Relaxed point defects in MgCdAgAlTe4 (I-4)

Each is one defect in a periodic cell, named by the atoms that it adds and removes. Nearby atoms may have rearranged, and its site needn't be the most stable one. Unless it was free, the lattice is the bulk crystal's, which may come from another functional.

Mg in place of one Te atom (Ag6Al6Cd6Mg7Te23, charge -3, atomic moments summing to 0.3 μB), relaxed in r2SCAN:
48
Lattice="3.188 -9.564 -6.4077 3.188 9.564 -6.4077 9.564 -3.188 6.4077" pbc="T T T"
Cd 6.415 -2.993 -9.699
Cd 7.094 1.96 -8.696
Te 11.082 -1.525 -8.193
Te 4.785 4.761 -8.157
Te 8.046 -4.782 -8.105
Te 4.625 -1.492 -8.015
Mg 9.062 0.293 -6.963
Mg 9.17 3.097 -6.731
Ag 6.356 0.343 -6.58
Mg 9.627 -3.142 -6.475
Ag 6.253 6.372 -6.459
Ag 6.345 -6.197 -6.384
Mg 3.251 -3.268 -6.328
Mg 15.841 -3.123 -6.325
Ag 12.605 -0.113 -6.329
Te 7.985 -7.986 -4.958
Te 7.794 -1.666 -4.858
Te 11.2 1.873 -4.874
Te 11.211 -4.668 -4.752
Te 7.871 4.717 -4.811
Te 4.928 8.193 -4.849
Te 4.775 1.743 -4.731
Te 4.75 -4.817 -4.603
Te 14.288 -1.604 -4.633
Cd 9.605 0.056 -3.388
Al 6.352 -3.287 -3.264
Al 6.353 3.255 -3.251
Al 6.125 -8.955 -3.236
Cd 9.527 -6.401 -3.195
Al 12.759 -3.147 -3.237
Al 12.834 3.108 -3.152
Cd 9.619 6.275 -3.168
Cd 3.16 0.011 -3.138
Te 4.911 -1.712 -1.653
Te 11.21 -1.637 -1.683
Te 7.889 1.712 -1.737
Te 11.216 -8.09 -1.589
Te 7.836 -4.725 -1.603
Te 1.465 1.737 -1.583
Te 11.328 4.663 -1.601
Mg 6.443 -0.008 -0.08
Mg 12.76 0.104 -0.079
Ag 9.574 -3.208 -0.02
Ag 9.527 3.213 -0.015
Te 8.086 -1.491 1.636
Te 11.1 -4.871 1.653
Te 11.063 1.543 1.654
Al 9.555 0.034 3.224

Mg in place of one Ag atom (Ag5Al6Cd6Mg7Te24, charge +1), loosely relaxed in r2SCAN:
48
Lattice="3.188 -9.564 -6.4077 3.188 9.564 -6.4077 9.564 -3.188 6.4077" pbc="T T T"
Cd 6.423 -3.227 -9.639
Al 9.577 -0.032 -9.616
Cd 6.33 3.212 -9.627
Te 8.078 -4.903 -8.042
Te 4.696 -1.508 -8.042
Te 11.071 -1.502 -8.037
Te 8.059 1.502 -8.036
Te 4.681 4.889 -8.037
Ag 6.376 -6.385 -6.406
Mg 9.591 -3.214 -6.431
Mg 6.374 -0.003 -6.408
Te 7.864 -8.07 -4.759
Te 4.87 -4.7 -4.775
Te 11.259 -4.69 -4.762
Te 7.874 -1.696 -4.78
Te 14.255 -1.693 -4.777
Te 4.871 1.677 -4.777
Te 11.26 1.69 -4.787
Te 7.873 4.691 -4.771
Te 4.871 8.069 -4.775
Cd 9.564 -6.385 -3.203
Al 6.337 -3.204 -3.19
Al 12.743 -3.163 -3.216
Cd 3.143 -0.045 -3.188
Cd 9.595 0.031 -3.196
Al 6.415 3.186 -3.193
Al 12.742 3.191 -3.202
Te 7.87 -4.68 -1.651
Te 11.263 -8.066 -1.644
Te 4.874 -1.684 -1.633
Te 11.245 -1.695 -1.636
Te 1.508 1.688 -1.639
Te 7.883 1.676 -1.63
Te 11.251 4.684 -1.635
Ag 9.576 -9.559 -0.008
Mg 12.731 -6.398 0.018
Mg 6.391 -6.347 0.018
Ag 3.186 -3.183 0.002
Ag 9.543 -3.183 -0.001
Mg 6.37 0.003 0.012
Mg 12.733 0.017 -0.023
Ag 9.57 3.186 0.002
Te 11.046 -4.884 1.62
Te 8.064 -1.492 1.632
Te 11.07 1.497 1.64
Cd 6.39 -3.187 3.201
Al 9.569 -0.007 3.203
Mg 9.563 -3.188 6.392

Cd in place of one Te atom (Ag6Al6Cd7Mg6Te23, charge +4), relaxed in r2SCAN:
48
Lattice="3.188 -9.564 -6.4077 3.188 9.564 -6.4077 9.564 -3.188 6.4077" pbc="T T T"
Cd 6.388 -3.588 -9.618
Cd 6.521 0.051 -9.31
Te 4.591 -1.655 -8.182
Te 8.148 -4.936 -7.981
Te 11.216 -1.372 -7.778
Te 4.579 5.039 -7.837
Ag 6.365 -6.382 -6.453
Mg 9.538 -3.161 -6.398
Ag 6.011 -0.291 -6.285
Mg 3.169 -3.202 -6.219
Te 4.964 1.778 -4.861
Te 7.955 -7.994 -4.799
Te 4.954 -4.709 -4.751
Te 11.22 -4.679 -4.822
Te 7.853 -1.671 -4.798
Te 14.342 -1.694 -4.648
Te 11.317 1.716 -4.619
Te 7.886 4.879 -4.597
Te 4.968 8.057 -4.61
Al 7.065 -9.975 -3.505
Cd 2.727 -5.725 -3.477
Cd 3.273 0.06 -3.314
Cd 9.668 -6.376 -3.164
Al 12.567 -3.184 -3.203
Al 6.373 -3.13 -3.156
Cd 9.529 -0.024 -3.197
Al 6.448 3.175 -3.188
Te 11.427 -7.984 -1.659
Te 7.85 -4.746 -1.711
Te 4.91 -1.571 -1.655
Te 1.601 1.708 -1.71
Te 7.957 1.72 -1.659
Te 11.166 -1.727 -1.606
Te 11.268 4.774 -1.487
Ag 3.424 -3.254 -0.131
Mg 0.166 0.074 -0.079
Ag 9.446 -3.264 -0.001
Mg 12.693 -0.067 -0.018
Mg 6.486 0.055 -0.039
Ag 9.547 3.222 0.005
Ag 9.751 -9.223 0.07
Mg 6.771 -5.858 0.506
Te 11.007 1.46 1.542
Te 8.054 -1.499 1.647
Te 11.044 -4.823 1.674
Al 9.602 -0.037 3.173
Al 9.553 -6.232 3.321
Cd 6.483 -3.075 3.383

Cd in place of one Te atom (Ag6Al6Cd7Mg6Te23, charge -2), relaxed in r2SCAN:
48
Lattice="3.188 -9.564 -6.4077 3.188 9.564 -6.4077 9.564 -3.188 6.4077" pbc="T T T"
Cd 6.338 -3.106 -9.652
Al 9.479 -0.147 -9.578
Cd 6.505 3.139 -9.371
Te 11.171 -1.56 -8.053
Cd 7.955 1.287 -8.14
Te 4.573 4.871 -8.092
Te 8.009 -4.841 -8.035
Te 4.838 -1.283 -8.039
Mg 3.289 -3.046 -6.522
Ag 6.357 -6.37 -6.365
Mg 9.641 -3.217 -6.447
Mg 15.903 -3.151 -6.344
Mg 9.117 2.957 -6.211
Ag 7.562 0.83 -5.501
Te 4.876 7.957 -4.925
Te 7.838 -8.172 -4.818
Te 4.769 -4.662 -4.838
Te 7.86 -1.879 -4.768
Te 14.186 -1.65 -4.791
Te 4.897 1.679 -4.812
Te 11.286 1.812 -4.803
Te 11.215 -4.776 -4.746
Te 7.822 4.84 -4.669
Cd 9.571 0.021 -3.402
Al 12.758 -3.207 -3.26
Cd 9.427 -6.445 -3.219
Al 6.324 -3.332 -3.217
Cd 3.188 0.039 -3.229
Al 6.31 3.253 -3.22
Te 11.291 -8.006 -1.671
Te 4.89 -1.708 -1.694
Te 11.164 -1.732 -1.714
Te 7.851 1.685 -1.728
Te 7.612 -4.953 -1.566
Te 1.467 1.694 -1.637
Te 11.279 4.705 -1.613
Ag 3.178 -3.273 -0.151
Ag 9.448 -3.347 -0.157
Mg 12.724 -0.063 -0.078
Mg 6.373 0.001 -0.054
Ag 9.559 -9.489 -0.018
Ag 9.548 3.148 -0.039
Te 11.087 -4.831 1.589
Te 8.101 -1.503 1.559
Te 11.085 1.467 1.611
Al 9.589 -6.315 3.19
Cd 6.481 -3.163 3.228
Al 9.556 0.004 3.176

Cd in place of one Te atom (Ag6Al6Cd7Mg6Te23, charge -4), loosely relaxed in r2SCAN:
48
Lattice="3.188 -9.564 -6.4077 3.188 9.564 -6.4077 9.564 -3.188 6.4077" pbc="T T T"
Mg 6.334 0.044 -12.702
Cd 6.362 -3.108 -9.748
Al 9.289 0.291 -9.339
Cd 7.134 2.211 -8.544
Te 4.42 -1.669 -8.182
Te 8.023 -4.826 -8.116
Te 11.18 -1.511 -8.119
Te 4.846 4.794 -8.12
Ag 6.038 0.159 -6.916
Cd 8.713 0.647 -6.795
Mg 9.491 -3.007 -6.532
Ag 6.344 6.348 -6.386
Ag 6.412 -6.256 -6.293
Mg 3.245 -3.334 -6.265
Ag 12.705 -0.074 -6.26
Te 11.123 -4.65 -4.888
Te 7.583 -1.766 -4.883
Te 7.906 -8.101 -4.793
Te 4.825 1.714 -4.805
Te 11.371 1.98 -4.839
Te 4.911 8.109 -4.794
Te 7.952 4.739 -4.735
Te 14.335 -1.647 -4.61
Te 4.722 -4.911 -4.545
Cd 9.465 0.152 -3.747
Al 12.67 -3.161 -3.335
Al 6.359 3.248 -3.284
Cd 9.542 -6.411 -3.233
Al 6.341 -3.354 -3.213
Cd 3.264 0.06 -3.105
Cd 9.656 6.321 -3.093
Te 11.159 -1.542 -1.868
Te 7.872 1.669 -1.797
Te 11.24 -8.104 -1.606
Te 7.995 -4.641 -1.59
Te 4.939 -1.71 -1.597
Te 1.494 1.739 -1.562
Te 11.379 4.666 -1.564
Mg 6.17 -6.32 -0.312
Mg 12.774 0.04 -0.169
Ag 9.492 3.195 -0.073
Ag 9.729 -3.08 -0.009
Mg 6.426 0.044 -0.023
Te 8.108 -1.495 1.633
Te 11.038 1.472 1.566
Te 11.199 -4.803 1.671
Al 9.576 0.009 3.224
Al 9.748 -6.391 3.282

Cd in place of one Te atom (Ag6Al6Cd7Mg6Te23, charge +3, atomic moments summing to 0.5 μB), relaxed in r2SCAN:
48
Lattice="3.188 -9.564 -6.4077 3.188 9.564 -6.4077 9.564 -3.188 6.4077" pbc="T T T"
Cd 6.424 -3.438 -9.687
Cd 6.976 0.324 -9.064
Te 4.746 -1.536 -8.189
Te 8.103 -4.908 -8.001
Te 11.095 -1.383 -7.853
Te 4.576 4.998 -7.906
Ag 6.411 -6.431 -6.425
Mg 9.576 -3.207 -6.385
Mg 3.242 -3.136 -6.353
Ag 6.153 -0.211 -6.243
Te 4.974 -4.661 -4.806
Te 11.263 -4.697 -4.775
Te 7.919 -1.678 -4.765
Te 4.941 1.765 -4.823
Te 4.936 7.932 -4.821
Te 7.85 -8.054 -4.703
Te 11.336 1.671 -4.683
Te 14.434 -1.737 -4.641
Te 7.867 4.814 -4.645
Cd 2.805 -5.764 -3.516
Al 6.523 -9.749 -3.276
Cd 3.236 0.051 -3.28
Cd 9.635 -6.417 -3.177
Al 12.668 -3.166 -3.204
Al 6.39 -3.126 -3.173
Cd 9.548 0.021 -3.154
Al 6.421 3.18 -3.157
Te 7.867 -4.726 -1.705
Te 4.9 -1.605 -1.663
Te 1.566 1.696 -1.674
Te 11.376 -8.018 -1.623
Te 11.21 -1.724 -1.616
Te 7.887 1.692 -1.604
Te 11.204 4.757 -1.602
Ag 3.359 -3.251 -0.126
Mg 0.106 -0.012 -0.1
Ag 9.481 -3.242 0.007
Mg 12.696 -0.056 0.004
Mg 6.384 0.028 0.034
Ag 9.558 3.205 -0.011
Ag 9.767 -9.456 0.076
Mg 6.77 -5.901 0.475
Te 11.076 -4.85 1.639
Te 8.058 -1.491 1.647
Te 11.018 1.465 1.578
Al 9.592 -0.025 3.199
Al 9.545 -6.259 3.256
Cd 6.376 -3.029 3.312

Cd in place of one Te atom (Ag6Al6Cd7Mg6Te23, charge -3, atomic moments summing to 0.4 μB), relaxed in r2SCAN:
48
Lattice="3.188 -9.564 -6.4077 3.188 9.564 -6.4077 9.564 -3.188 6.4077" pbc="T T T"
Mg 6.343 0.003 -12.752
Cd 6.374 -3.09 -9.728
Cd 6.749 1.754 -8.968
Te 11.081 -1.469 -8.2
Te 8.036 -4.801 -8.102
Te 4.481 -1.632 -8.115
Te 4.899 4.744 -8.093
Cd 8.641 0.925 -7.038
Ag 6.029 0.208 -6.715
Mg 9.521 -3.001 -6.53
Ag 12.667 -0.064 -6.427
Ag 6.37 6.369 -6.416
Ag 6.38 -6.207 -6.336
Mg 3.245 -3.343 -6.259
Te 7.938 -8.051 -4.886
Te 11.107 -4.647 -4.863
Te 7.683 -1.605 -4.925
Te 14.209 -1.715 -4.752
Te 4.922 8.109 -4.818
Te 4.772 1.751 -4.728
Te 11.453 1.82 -4.719
Te 7.927 4.75 -4.729
Te 4.764 -4.874 -4.536
Cd 9.537 0.085 -3.513
Al 6.37 -3.258 -3.276
Al 12.66 -3.207 -3.295
Cd 9.527 -6.41 -3.233
Al 6.365 3.249 -3.246
Al 6.154 -9.18 -3.129
Cd 3.214 0.039 -3.081
Cd 9.64 6.35 -3.084
Te 11.209 -1.603 -1.758
Te 7.89 1.698 -1.748
Te 11.244 -8.083 -1.624
Te 7.948 -4.652 -1.626
Te 4.948 -1.697 -1.621
Te 1.483 1.746 -1.553
Te 11.36 4.632 -1.589
Mg 12.777 0.078 -0.111
Ag 9.686 -3.164 0.002
Mg 6.455 0.014 -0.036
Ag 9.5 3.222 -0.023
Mg 6.477 -6.3 0.072
Te 8.115 -1.511 1.636
Te 11.036 1.504 1.596
Te 11.167 -4.851 1.696
Al 9.574 0.008 3.219
Al 9.788 -6.429 3.351

Cd in place of one Al atom (Ag6Al5Cd7Mg6Te24, charge -1), loosely relaxed in r2SCAN:
48
Lattice="3.188 -9.564 -6.4077 3.188 9.564 -6.4077 9.564 -3.188 6.4077" pbc="T T T"
Cd 6.42 -3.197 -9.566
Cd 6.357 3.178 -9.565
Te 4.657 -1.529 -8.077
Te 11.079 -1.503 -8.052
Te 8.086 1.495 -8.034
Te 4.656 4.871 -8.021
Te 7.985 -4.79 -7.906
Ag 6.362 -0.041 -6.46
Ag 6.332 -6.364 -6.359
Mg 9.542 -3.143 -6.396
Te 4.78 1.591 -4.903
Te 7.974 4.788 -4.891
Te 7.881 -8.081 -4.78
Te 11.261 -4.671 -4.807
Te 7.861 -1.668 -4.761
Te 14.258 -1.691 -4.768
Te 11.228 1.668 -4.769
Te 4.879 8.073 -4.77
Te 4.828 -4.678 -4.732
Cd 9.584 -6.374 -3.252
Cd 3.164 0.007 -3.28
Al 6.388 -9.566 -3.201
Al 6.364 -3.17 -3.207
Al 12.748 -3.2 -3.216
Cd 9.537 -0.008 -3.162
Cd 6.382 3.174 -3.201
Al 12.725 3.159 -3.198
Te 7.897 -4.685 -1.686
Te 11.243 -1.719 -1.666
Te 4.871 -1.648 -1.675
Te 11.256 -8.06 -1.645
Te 1.509 1.677 -1.625
Te 11.264 4.687 -1.628
Te 7.983 1.592 -1.499
Ag 9.565 -9.558 -0.001
Mg 12.74 -6.374 0.001
Mg 6.408 -6.344 -0.016
Ag 9.552 -3.19 -0.004
Ag 3.191 -3.148 -0.044
Mg 0.007 -0.002 0.001
Mg 6.405 -0.036 0.014
Mg 12.708 -0.038 -0.013
Ag 9.624 3.175 0.044
Te 11.022 -4.916 1.63
Te 8.098 -1.497 1.668
Te 11.112 1.492 1.679
Cd 6.392 -3.204 3.17
Al 9.595 0.006 3.221

Al in place of one Te atom (Ag6Al7Cd6Mg6Te23, charge +1), relaxed in r2SCAN:
48
Lattice="3.188 -9.564 -6.4077 3.188 9.564 -6.4077 9.564 -3.188 6.4077" pbc="T T T"
Cd 6.494 -3.321 -9.753
Al 9.458 -0.237 -9.489
Cd 6.314 3.127 -9.325
Al 7.39 0.909 -8.422
Te 4.871 -1.417 -8.212
Te 8.048 -4.921 -7.991
Te 11.141 -1.531 -7.96
Te 4.601 4.932 -8.046
Mg 9.627 -3.251 -6.423
Mg 3.325 -3.129 -6.405
Ag 6.345 -6.398 -6.317
Ag 6.188 -0.103 -6.214
Te 4.899 7.968 -4.907
Te 7.933 -1.702 -4.816
Te 14.254 -1.647 -4.839
Te 11.26 1.678 -4.785
Te 4.85 1.775 -4.778
Te 4.805 -4.739 -4.687
Te 11.262 -4.742 -4.749
Te 7.788 4.778 -4.725
Te 7.732 -8.157 -4.643
Al 6.341 -3.172 -3.257
Al 12.753 -3.131 -3.3
Cd 9.557 -6.49 -3.249
Cd 3.159 0.015 -3.229
Cd 9.549 0.012 -3.178
Al 6.384 3.183 -3.15
Te 11.366 -7.987 -1.652
Te 7.866 -4.703 -1.739
Te 11.252 -1.713 -1.668
Te 4.915 -1.628 -1.695
Te 11.253 4.705 -1.688
Te 1.519 1.691 -1.635
Te 7.859 1.671 -1.607
Ag 3.245 -3.192 -0.18
Ag 9.652 -9.454 -0.069
Mg 12.699 0.023 -0.053
Ag 9.516 -3.209 -0.05
Ag 9.58 3.213 -0.049
Mg 6.3 0.041 0.068
Mg 6.678 -5.912 0.38
Te 11.085 -4.86 1.567
Te 8.067 -1.478 1.603
Te 11.033 1.483 1.602
Al 9.576 -6.336 3.16
Cd 6.399 -3.13 3.211
Al 9.583 -0.019 3.199
Mg 9.556 -3.196 6.376

Al in place of one Te atom (Ag6Al7Cd6Mg6Te23, charge +3), relaxed in r2SCAN:
48
Lattice="3.188 -9.564 -6.4077 3.188 9.564 -6.4077 9.564 -3.188 6.4077" pbc="T T T"
Cd 6.453 -3.536 -9.72
Al 9.508 -0.087 -9.519
Al 6.866 0.204 -9.14
Te 4.787 -1.575 -8.23
Te 8.123 -4.952 -8.004
Te 4.566 5.021 -7.873
Te 11.048 -1.375 -7.847
Ag 6.348 -0.105 -6.481
Ag 6.421 -6.469 -6.43
Mg 9.581 -3.227 -6.378
Mg 3.238 -3.124 -6.339
Te 4.997 1.702 -4.884
Te 11.273 -4.726 -4.777
Te 4.99 -4.649 -4.838
Te 7.901 -1.674 -4.805
Te 4.869 7.954 -4.767
Te 7.865 4.791 -4.659
Te 7.764 -8.077 -4.627
Te 11.323 1.656 -4.63
Te 14.595 -1.783 -4.467
Cd 2.82 -5.65 -3.489
Cd 3.249 0.047 -3.32
Cd 9.603 -6.433 -3.186
Al 12.663 -3.203 -3.192
Al 6.375 -3.101 -3.189
Al 6.433 3.14 -3.182
Cd 9.512 -0.02 -3.137
Te 7.838 -4.728 -1.723
Te 4.879 -1.601 -1.669
Te 1.571 1.677 -1.697
Te 11.407 -8.009 -1.639
Te 11.203 -1.76 -1.616
Te 7.861 1.658 -1.584
Te 11.173 4.784 -1.606
Ag 3.354 -3.216 -0.088
Mg 0.114 -0.028 -0.115
Ag 9.66 -9.324 -0.021
Ag 9.433 -3.261 0.001
Mg 12.722 -0.099 -0.014
Ag 9.568 3.179 -0.032
Mg 6.303 0.043 0.08
Mg 6.785 -5.91 0.481
Te 11.021 1.42 1.546
Te 11.048 -4.852 1.636
Te 8.026 -1.49 1.636
Al 9.588 -0.053 3.179
Al 9.533 -6.249 3.287
Cd 6.317 -3.007 3.301

Al in place of one Te atom (Ag6Al7Cd6Mg6Te23, charge +5), loosely relaxed in r2SCAN:
48
Lattice="3.188 -9.564 -6.4077 3.188 9.564 -6.4077 9.564 -3.188 6.4077" pbc="T T T"
Te 8.053 -1.416 -10.805
Cd 6.429 -3.811 -9.655
Al 6.259 -0.194 -9.337
Te 4.547 -1.765 -8.237
Te 8.196 -5.006 -7.964
Te 4.543 5.091 -7.753
Te 11.243 -1.366 -7.729
Ag 6.36 -6.409 -6.452
Ag 6.062 -0.267 -6.498
Mg 9.516 -3.151 -6.405
Mg 3.072 -3.294 -6.124
Te 11.239 -4.665 -4.872
Te 7.833 -1.628 -4.857
Te 5.021 1.742 -4.933
Te 7.956 -7.994 -4.8
Te 4.987 -4.707 -4.756
Te 11.333 1.752 -4.573
Te 7.889 4.918 -4.576
Te 14.486 -1.705 -4.392
Al 7.089 -9.909 -3.415
Cd 3.319 0.077 -3.337
Cd 9.669 -6.331 -3.204
Cd 2.895 -5.623 -3.249
Al 12.498 -3.19 -3.183
Al 6.394 -3.091 -3.178
Cd 9.532 -0.035 -3.229
Al 6.484 3.143 -3.228
Te 11.472 -7.943 -1.739
Te 7.82 -4.763 -1.748
Te 4.919 -1.555 -1.666
Te 1.614 1.7 -1.726
Te 7.971 1.697 -1.679
Te 11.116 -1.745 -1.59
Te 11.278 4.807 -1.463
Ag 3.496 -3.295 -0.175
Ag 9.595 -8.953 -0.122
Mg 0.172 0.103 -0.065
Ag 9.386 -3.312 -0.013
Mg 12.698 -0.111 -0.029
Mg 6.491 0.06 -0.041
Ag 9.546 3.224 -0.048
Mg 6.811 -5.793 0.547
Te 10.98 1.427 1.483
Te 8.04 -1.516 1.634
Te 11.043 -4.784 1.683
Al 9.613 -0.079 3.139
Al 9.576 -6.19 3.345
Cd 6.488 -3.051 3.403

Al in place of one Te atom (Ag6Al7Cd6Mg6Te23, charge -1), loosely relaxed in r2SCAN:
48
Lattice="3.188 -9.564 -6.4077 3.188 9.564 -6.4077 9.564 -3.188 6.4077" pbc="T T T"
Al 9.491 -0.094 -9.68
Cd 6.432 -3.105 -9.604
Al 7.847 1.317 -8.391
Te 4.601 4.784 -8.174
Te 11.103 -1.535 -8.123
Te 8.065 -4.809 -7.952
Te 4.995 -1.168 -7.998
Ag 6.339 6.225 -6.589
Mg 3.347 -2.974 -6.505
Ag 6.362 -6.374 -6.375
Mg 15.894 -3.187 -6.404
Mg 9.667 -3.143 -6.361
Mg 8.99 2.699 -6.153
Ag 7.046 0.586 -6.128
Te 4.893 7.955 -4.96
Te 4.826 -4.612 -4.853
Te 14.136 -1.642 -4.913
Te 7.876 -8.118 -4.81
Te 11.201 1.671 -4.791
Te 11.257 -4.708 -4.663
Te 7.908 -1.747 -4.688
Te 4.87 1.71 -4.697
Te 7.8 4.728 -4.72
Cd 3.279 -6.469 -3.217
Cd 9.452 -6.394 -3.165
Al 6.36 -3.298 -3.186
Al 12.818 -3.125 -3.21
Cd 3.15 -0.031 -3.195
Cd 9.615 -0.04 -3.154
Al 6.331 3.249 -3.122
Te 11.343 -7.945 -1.651
Te 4.883 -1.724 -1.658
Te 11.249 4.671 -1.661
Te 11.222 -1.785 -1.556
Te 1.479 1.693 -1.63
Te 7.882 1.705 -1.63
Te 7.538 -5.016 -1.544
Ag 9.518 -9.446 -0.149
Ag 9.356 -3.411 -0.121
Mg 6.376 -0.009 -0.029
Mg 12.747 -0.011 0.004
Ag 9.556 3.206 0.041
Te 11.047 -4.882 1.586
Te 8.103 -1.496 1.587
Te 11.106 1.527 1.676
Al 9.535 -6.39 3.161
Cd 6.429 -3.197 3.167
Al 9.569 0.02 3.198

Al in place of one Te atom (Ag6Al7Cd6Mg6Te23, charge -3), loosely relaxed in r2SCAN:
48
Lattice="3.188 -9.564 -6.4077 3.188 9.564 -6.4077 9.564 -3.188 6.4077" pbc="T T T"
Cd 6.393 -3.118 -9.714
Al 9.33 0.185 -9.433
Cd 6.818 2.831 -9.28
Te 8.056 -4.849 -8.112
Te 4.524 -1.613 -8.131
Te 11.072 -1.497 -8.113
Te 4.75 4.842 -8.117
Al 8.027 1.269 -7.649
Ag 6.234 -0.06 -6.603
Mg 9.546 -3.103 -6.489
Mg 3.257 3.212 -6.472
Ag 6.406 -6.302 -6.369
Ag 12.665 -0.057 -6.358
Ag 6.396 6.318 -6.433
Mg 15.889 -3.194 -6.327
Te 7.853 -8.105 -4.805
Te 11.16 -4.691 -4.823
Te 7.824 -1.641 -4.832
Te 4.857 1.661 -4.773
Te 11.292 1.827 -4.809
Te 7.949 4.681 -4.781
Te 4.916 8.059 -4.847
Te 4.875 -4.643 -4.742
Te 14.237 -1.678 -4.737
Cd 9.596 0.064 -3.385
Al 12.712 -3.192 -3.289
Al 6.389 3.212 -3.268
Cd 9.489 -6.423 -3.247
Al 6.455 -3.198 -3.234
Cd 9.538 6.369 -3.162
Cd 3.207 0.06 -3.111
Al 12.8 3.176 -3.148
Te 11.26 -1.629 -1.713
Te 7.887 1.689 -1.701
Te 11.2 -8.094 -1.624
Te 7.964 -4.641 -1.614
Te 4.942 -1.695 -1.638
Te 1.452 1.725 -1.561
Te 11.276 4.701 -1.621
Mg 6.319 -6.434 -0.212
Mg 12.717 -6.423 0.045
Ag 9.655 -3.12 0.018
Mg 6.389 0.043 -0.013
Ag 9.553 3.191 -0.007
Te 8.064 -1.489 1.639
Te 11.061 1.456 1.614
Te 11.108 -4.833 1.695
Al 9.546 0.004 3.228

Al in place of one Te atom (Ag6Al7Cd6Mg6Te23, charge +4, atomic moments summing to 0.5 μB), relaxed in r2SCAN:
48
Lattice="3.188 -9.564 -6.4077 3.188 9.564 -6.4077 9.564 -3.188 6.4077" pbc="T T T"
Te 8.011 -1.431 -10.904
Cd 6.365 -3.645 -9.622
Al 6.548 0.1 -9.131
Te 4.636 -1.671 -8.22
Te 8.144 -4.972 -7.996
Te 11.181 -1.41 -7.778
Te 4.568 5.061 -7.791
Ag 6.264 -0.111 -6.532
Ag 6.363 -6.412 -6.45
Mg 9.508 -3.191 -6.386
Mg 3.194 -3.191 -6.241
Te 4.991 1.716 -4.896
Te 7.934 -8.011 -4.774
Te 4.971 -4.699 -4.767
Te 11.245 -4.681 -4.841
Te 7.836 -1.649 -4.827
Te 11.313 1.723 -4.587
Te 7.873 4.88 -4.602
Te 14.5 -1.742 -4.456
Al 6.982 -9.951 -3.457
Cd 2.82 -5.681 -3.366
Cd 3.279 0.049 -3.324
Cd 9.682 -6.372 -3.175
Al 12.589 -3.21 -3.194
Al 6.373 -3.11 -3.171
Cd 9.527 -0.05 -3.195
Al 6.444 3.147 -3.216
Te 11.447 -7.987 -1.673
Te 7.836 -4.754 -1.736
Te 4.897 -1.579 -1.651
Te 1.595 1.695 -1.723
Te 7.94 1.694 -1.666
Te 11.165 -1.761 -1.61
Te 11.264 4.782 -1.495
Ag 9.574 -9.084 -0.095
Ag 3.389 -3.2 -0.076
Mg 0.137 0.093 -0.074
Ag 9.429 -3.299 -0.008
Mg 12.707 -0.107 -0.022
Mg 6.463 0.047 -0.028
Ag 9.546 3.205 -0.03
Mg 6.775 -5.848 0.508
Te 10.998 1.426 1.51
Te 8.043 -1.519 1.634
Te 11.053 -4.835 1.663
Al 9.596 -0.059 3.154
Al 9.57 -6.226 3.329
Cd 6.465 -3.075 3.376

Al in place of one Te atom (Ag6Al7Cd6Mg6Te23, charge -2, atomic moments summing to 0.3 μB), loosely relaxed in r2SCAN:
48
Lattice="3.188 -9.564 -6.4077 3.188 9.564 -6.4077 9.564 -3.188 6.4077" pbc="T T T"
Cd 6.375 -3.071 -9.623
Al 9.466 -0.009 -9.615
Cd 6.539 3.042 -9.513
Al 7.897 1.307 -8.237
Te 4.633 4.816 -8.152
Te 11.095 -1.537 -8.131
Te 8.043 -4.811 -8.013
Te 4.801 -1.322 -8
Mg 3.248 -3.082 -6.501
Ag 6.362 6.248 -6.526
Ag 6.36 -6.341 -6.374
Mg 15.894 -3.193 -6.367
Mg 9.619 -3.135 -6.419
Mg 9.153 2.811 -6.39
Mg 3.206 3.185 -6.429
Ag 7.053 0.597 -6.027
Te 14.149 -1.683 -4.85
Te 4.9 7.975 -4.926
Te 7.868 -8.127 -4.845
Te 4.822 -4.618 -4.823
Te 11.221 1.717 -4.804
Te 7.858 4.682 -4.753
Te 11.197 -4.714 -4.725
Te 7.898 -1.748 -4.712
Te 4.846 1.704 -4.697
Cd 9.43 -6.409 -3.209
Al 6.38 -3.28 -3.196
Al 12.773 -3.197 -3.226
Cd 3.151 -0.021 -3.168
Cd 9.614 -0.014 -3.23
Al 6.342 3.245 -3.163
Al 12.728 3.175 -3.222
Te 11.263 -8.019 -1.664
Te 4.896 -1.72 -1.654
Te 7.885 1.699 -1.661
Te 7.684 -4.879 -1.555
Te 11.242 -1.733 -1.612
Te 1.461 1.697 -1.611
Te 11.25 4.681 -1.643
Ag 9.502 -9.529 -0.076
Ag 9.471 -3.311 -0.105
Mg 6.392 -0.003 -0.04
Ag 9.55 3.198 0.033
Te 11.054 -4.877 1.62
Te 8.09 -1.507 1.595
Te 11.087 1.498 1.653
Cd 6.399 -3.211 3.177
Al 9.552 0.005 3.196

Al in place of one Ag atom (Ag5Al7Cd6Mg6Te24, charge +2), loosely relaxed in r2SCAN:
48
Lattice="3.188 -9.564 -6.4077 3.188 9.564 -6.4077 9.564 -3.188 6.4077" pbc="T T T"
Cd 6.472 -3.257 -9.631
Al 9.57 -0.092 -9.581
Cd 6.277 3.222 -9.613
Te 8.094 -4.968 -8.053
Te 11.094 -1.508 -8.009
Te 4.769 -1.444 -7.965
Te 7.985 1.441 -7.952
Te 4.67 4.908 -8.03
Mg 9.612 -3.249 -6.461
Ag 6.384 -6.421 -6.399
Al 6.376 -0.009 -6.414
Mg 3.179 -3.215 -6.343
Te 7.809 -1.635 -4.87
Te 4.94 1.597 -4.865
Te 4.867 -4.742 -4.763
Te 14.266 -1.69 -4.788
Te 11.273 1.7 -4.817
Te 7.88 4.715 -4.775
Te 4.86 8.065 -4.763
Te 7.827 -8.076 -4.692
Te 11.273 -4.686 -4.729
Cd 9.566 -6.389 -3.188
Al 6.277 -3.191 -3.2
Al 12.745 -3.113 -3.213
Cd 3.119 -0.086 -3.205
Cd 9.597 0.087 -3.219
Al 6.477 3.168 -3.21
Al 12.731 3.202 -3.208
Te 7.84 -4.662 -1.691
Te 11.199 -1.687 -1.658
Te 1.53 1.682 -1.664
Te 11.305 -8.037 -1.65
Te 4.859 -1.664 -1.63
Te 7.885 1.662 -1.609
Te 11.247 4.683 -1.63
Mg 12.713 0.013 -0.063
Ag 9.618 -9.532 -0.026
Mg 6.393 -6.32 0.032
Ag 3.177 -3.172 0.005
Ag 9.499 -3.183 -0.012
Mg 6.338 0.016 0.049
Ag 9.576 3.188 0.016
Te 11.019 -4.878 1.591
Te 8.062 -1.475 1.631
Te 11.099 1.502 1.65
Cd 6.415 -3.177 3.205
Al 9.583 -0.005 3.196
Mg 9.579 -3.187 6.372
